Relaxed point defects in CuHg2AlTe4 (I-4)

Each is one defect in a periodic cell, named by the atoms that it adds and removes. Nearby atoms may have rearranged, and its site needn't be the most stable one. Unless it was free, the lattice is the bulk crystal's, which may come from another functional.

One Te vacancy (Al6Cu6Hg12Te23, charge -1, atomic moments summing to 0.6 μB), relaxed in r2SCAN+rVV10:
47
Lattice="3.1424 -9.4273 -6.1888 3.1424 9.4273 -6.1888 9.4273 -3.1424 6.1888" pbc="T T T"
Al 6.358 -3.154 -9.277
Hg 8.308 0.886 -9.267
Te 8.001 -1.693 -7.825
Te 4.834 1.83 -7.742
Te 4.841 -4.535 -7.641
Cu 3.199 -3.154 -6.263
Cu 9.441 -3.16 -6.226
Hg 6.321 -0.086 -6.18
Cu 3.2 3.14 -6.23
Hg 6.447 6.324 -5.971
Hg 5.477 -6.703 -5.497
Te 7.998 -4.808 -4.84
Te 14.412 -4.655 -4.658
Te 4.546 -1.624 -4.653
Te 10.8 -1.615 -4.675
Te 8.066 1.616 -4.68
Te 4.568 4.656 -4.676
Al 3.484 -6.425 -3.187
Al 9.419 -6.234 -3.137
Hg 6.46 -3.2 -3.138
Al 3.236 0.035 -3.076
Al 9.427 0.005 -3.105
Hg 12.64 -3.076 -3.034
Hg 6.224 3.015 -2.96
Te 11.06 -11.157 -1.59
Te 7.817 -7.708 -1.646
Te 1.694 -1.479 -1.557
Te 7.873 4.908 -1.559
Te 4.798 -4.864 -1.513
Te 11.053 -4.898 -1.533
Te 7.809 -1.32 -1.492
Te 11.064 1.366 -1.54
Te 4.551 1.462 -1.309
Cu 12.37 5.935 -0.398
Cu 6.353 -6.305 -0.069
Hg 9.407 -9.407 -0.021
Hg 9.437 -3.121 -0.007
Cu 6.193 0.004 0.026
Hg 9.462 3.162 0.013
Te 11.391 -7.977 1.447
Te 7.711 -4.776 1.504
Te 11.264 -1.552 1.489
Te 7.679 1.555 1.496
Te 4.839 -1.38 1.716
Hg 9.562 -6.389 3.023
Al 6.302 -3.116 3.02
Hg 9.553 0.113 3.093

Al in place of one Hg atom (Al7Cu6Hg11Te24, charge +1), relaxed in r2SCAN+rVV10:
48
Lattice="3.1424 -9.4273 -6.1888 3.1424 9.4273 -6.1888 9.4273 -3.1424 6.1888" pbc="T T T"
Al 6.24 -3.124 -9.277
Te 4.688 -4.521 -7.695
Te 7.792 -1.667 -7.626
Te 4.776 1.687 -7.62
Hg 6.289 -6.288 -6.162
Cu 3.193 -3.126 -6.177
Cu 9.422 -3.091 -6.197
Al 6.28 0.001 -6.199
Cu 9.357 3.116 -6.211
Hg 6.27 6.301 -6.168
Te 4.631 -1.508 -4.758
Te 7.94 1.503 -4.762
Te 4.507 -7.907 -4.693
Te 8.084 -4.687 -4.699
Te 14.35 -4.672 -4.706
Te 10.839 -1.602 -4.67
Te 4.476 4.716 -4.681
Hg 6.321 -9.363 -3.077
Al 3.187 -6.302 -3.091
Al 9.431 -6.288 -3.096
Hg 6.368 -3.159 -3.071
Hg 12.556 -3.21 -3.069
Al 3.161 0.042 -3.138
Al 9.414 -0.042 -3.119
Hg 12.564 3.145 -3.088
Hg 6.228 3.169 -3.075
Al 9.405 6.276 -3.099
Te 1.583 -1.366 -1.57
Te 11.018 -11.216 -1.523
Te 7.85 -7.635 -1.474
Te 4.737 -4.878 -1.526
Te 11.011 -4.937 -1.474
Te 7.834 -1.363 -1.486
Te 4.736 1.368 -1.508
Te 11.01 1.35 -1.544
Te 7.802 4.914 -1.518
Hg 9.487 -9.412 0.015
Hg 9.389 -3.187 0.049
Cu 6.267 -0.007 0.007
Cu 12.572 -0.023 -0.014
Hg 9.424 3.125 0.018
Te 11.248 -7.82 1.544
Te 7.588 -4.788 1.518
Te 4.89 -1.538 1.528
Te 11.176 -1.542 1.492
Te 7.641 1.536 1.511
Hg 9.415 0 3.109
Cu 9.452 -3.159 6.134
